Relaxed crystal structures

KBa2AsO (Pnma), relaxed in r2SCAN+rVV10:
{"group": "Pnma", "cell": {"a": 7.463, "b": 10.232, "c": 7.442}, "sites": [["O", "4b", 0, 0, 0.5], ["As", "4c", 0.0181, 0.25, 0.9873], ["K", "4c", 0.4946, 0.25, 0.0637], ["Ba", "8d", 0.2718, 0.0293, 0.7283]]}

KBa5SiAsO2 (Pmc21), relaxed in r2SCAN+rVV10:
{"group": "Pmc2_1", "cell": {"a": 10.51, "b": 7.469, "c": 7.525}, "sites": [["Si", "2a", 0, 0.7369, 0.03], ["Ba", "2a", 0, 0.8181, 0.4935], ["As", "2b", 0.5, 0.7633, 0.9794], ["K", "2b", 0.5, 0.6806, 0.5147], ["O", "4c", 0.2467, 0.2458, 0.0076], ["Ba", "4c", 0.2227, 0.469, 0.2886], ["Ba", "4c", 0.291, 0.0273, 0.7306]]}

KBa5SiAsO2 (Pmn21), relaxed in r2SCAN+rVV10:
{"group": "Pmn2_1", "cell": {"a": 10.56, "b": 7.515, "c": 7.47}, "sites": [["Si", "2a", 0, 0.7724, 0.99], ["As", "2a", 0, 0.278, 0.5211], ["K", "2a", 0, 0.2455, 0.0725], ["Ba", "2a", 0, 0.7339, 0.4241], ["O", "4b", 0.2392, 0.751, 0.5054], ["Ba", "4b", 0.2109, 0.0241, 0.7347], ["Ba", "4b", 0.2851, 0.4699, 0.2876]]}

RbBa2AsO (Pnma), relaxed in r2SCAN+rVV10:
{"group": "Pnma", "cell": {"a": 7.469, "b": 10.718, "c": 7.462}, "sites": [["O", "4b", 0, 0, 0.5], ["As", "4c", 0.0127, 0.25, 0.9674], ["Rb", "4c", 0.499, 0.25, 0.0806], ["Ba", "8d", 0.2626, 0.0405, 0.7384]]}

RbKBa4SbAsO2 (Pmma), relaxed in r2SCAN+rVV10:
{"group": "Pmma", "cell": {"a": 7.547, "b": 10.503, "c": 7.553}, "sites": [["Rb", "2e", 0.25, 0, 0.2149], ["K", "2f", 0.25, 0.5, 0.3049], ["Ba", "4g", 0, 0.2805, 0], ["Ba", "4h", 0, 0.2389, 0.5], ["Sb", "2e", 0.25, 0, 0.7396], ["As", "2f", 0.25, 0.5, 0.7589], ["O", "4k", 0.25, 0.2606, 0.2508]]}

K2Ba4SbAsO2 (Cmcm), relaxed in r2SCAN+rVV10:
{"group": "Cmcm", "cell": {"a": 10.628, "b": 10.686, "c": 10.297}, "sites": [["K", "8g", 0.2279, 0.2456, 0.25], ["Ba", "8e", 0.246, 0, 0], ["Ba", "8f", 0, 0.2449, 0.5194], ["Sb", "4c", 0, 0.4999, 0.25], ["As", "4c", 0, 0.996, 0.25], ["O", "8d", 0.25, 0.25, 0]]}

K4Ba8SbAs3O4 (Pm), relaxed in r2SCAN+rVV10:
{"group": "Pm", "cell": {"a": 7.494, "b": 10.262, "c": 7.495, "beta": 90.57}, "sites": [["Sb", "1a", 0.0027, 0, 0.9969], ["As", "1a", 0.5049, 0, 0.5094], ["As", "1b", 0.9898, 0.5, 0.0098], ["As", "1b", 0.4966, 0.5, 0.4931], ["K", "1a", 0.5118, 0, 0.0531], ["K", "1a", 0.9758, 0, 0.4649], ["K", "1b", 0.4759, 0.5, 0.9478], ["K", "1b", 0.0233, 0.5, 0.5548], ["O", "2c", 0, 0.2521, 0.5006], ["O", "2c", 0.4979, 0.252, -0.0004], ["Ba", "2c", 0.2654, 0.2203, 0.732], ["Ba", "2c", 0.7547, 0.243, 0.7533], ["Ba", "2c", 0.7415, 0.2814, 0.2557], ["Ba", "2c", 0.24, 0.27, 0.2386]]}

K4Ba8SbAs3O4 (Pm), relaxed in r2SCAN+rVV10:
{"group": "Pm", "cell": {"a": 7.449, "b": 10.523, "c": 7.414, "beta": 89.94}, "sites": [["Sb", "1a", 0.0003, 0, 0.0166], ["As", "1a", 0.4967, 0, 0.4965], ["As", "1b", 0.9864, 0.5, -0.0022], ["As", "1b", 0.4921, 0.5, 0.4784], ["Ba", "1a", 0.4918, 0, -0.0317], ["Ba", "1a", 1.0403, 0, 0.5113], ["Ba", "1b", 0.5396, 0.5, 0.956], ["Ba", "1b", -0.0064, 0.5, 0.545], ["O", "2c", -0.0002, 0.2531, 0.4816], ["O", "2c", 0.5, 0.2525, 0.0123], ["K", "2c", 0.2825, 0.2565, 0.7158], ["K", "2c", 0.7786, 0.2372, 0.7747], ["Ba", "2c", 0.7068, 0.2423, 0.2929], ["Ba", "2c", 0.2132, 0.276, 0.2082]]}

K4Ba8SbAs3O4 (Pmm2), relaxed in r2SCAN+rVV10:
{"group": "Pmm2", "cell": {"a": 7.442, "b": 10.439, "c": 7.478}, "sites": [["Sb", "1a", 0, 0, 0.0176], ["As", "1c", 0.5, 0, 0.4723], ["As", "1b", 0, 0.5, 0.0215], ["As", "1d", 0.5, 0.5, 0.488], ["Ba", "1c", 0.5, 0, 1.0162], ["Ba", "1a", 0, 0, 0.505], ["Ba", "1d", 0.5, 0.5, 0.9314], ["Ba", "1b", 0, 0.5, 0.579], ["O", "2g", 0, 0.2555, 0.4933], ["O", "2h", 0.5, 0.2562, 0.0128], ["K", "4i", 0.2579, 0.2308, 0.7464], ["Ba", "4i", 0.2502, 0.2722, 0.2532]]}

K4Ba8SbAs3O4 (P1), relaxed in r2SCAN+rVV10:
{"group": "P1", "cell": {"a": 7.476, "b": 10.594, "c": 7.426, "alpha": 89.7, "beta": 89.91, "gamma": 89.84}, "sites": [["Sb", "1a", -0.0052, -0.0126, 0.9821], ["As", "1a", 0.4965, 0.0136, 0.4678], ["As", "1a", 0.9958, 0.485, 0.0293], ["As", "1a", 0.4855, 0.5101, 0.5208], ["Ba", "1a", 0.5259, -0.0009, 0.0141], ["Ba", "1a", 0.9359, -0.0047, 0.4973], ["Ba", "1a", 0.4364, 0.4989, 0.9762], ["Ba", "1a", 0.0438, 0.4978, 0.4912], ["O", "1a", -0.0163, 0.2478, 0.4779], ["O", "1a", 0.4865, 0.2542, 0.0221], ["O", "1a", 0.0012, 0.7446, 0.525], ["O", "1a", 0.5004, 0.7497, 0.968], ["K", "1a", 0.265, 0.228, 0.72], ["K", "1a", 0.766, 0.2664, 0.7799], ["Ba", "1a", 0.6978, 0.2894, 0.2912], ["Ba", "1a", 0.2043, 0.2214, 0.2182], ["Ba", "1a", 0.3007, 0.7873, 0.6902], ["Ba", "1a", 0.7957, 0.7073, 0.7983], ["K", "1a", 0.72, 0.7266, 0.278], ["K", "1a", 0.2264, 0.7546, 0.2191]]}
